Relaxed crystal structures

Zn6GeO8 (Fm-3m), relaxed in r2SCAN:
{"group": "Fm-3m", "cell": {"a": 8.494}, "sites": [["Ge", "4a", 0, 0, 0], ["Zn", "24d", 0, 0.25, 0.25], ["O", "8c", 0.25, 0.25, 0.25], ["O", "24e", 0.2245, 0, 0]]}
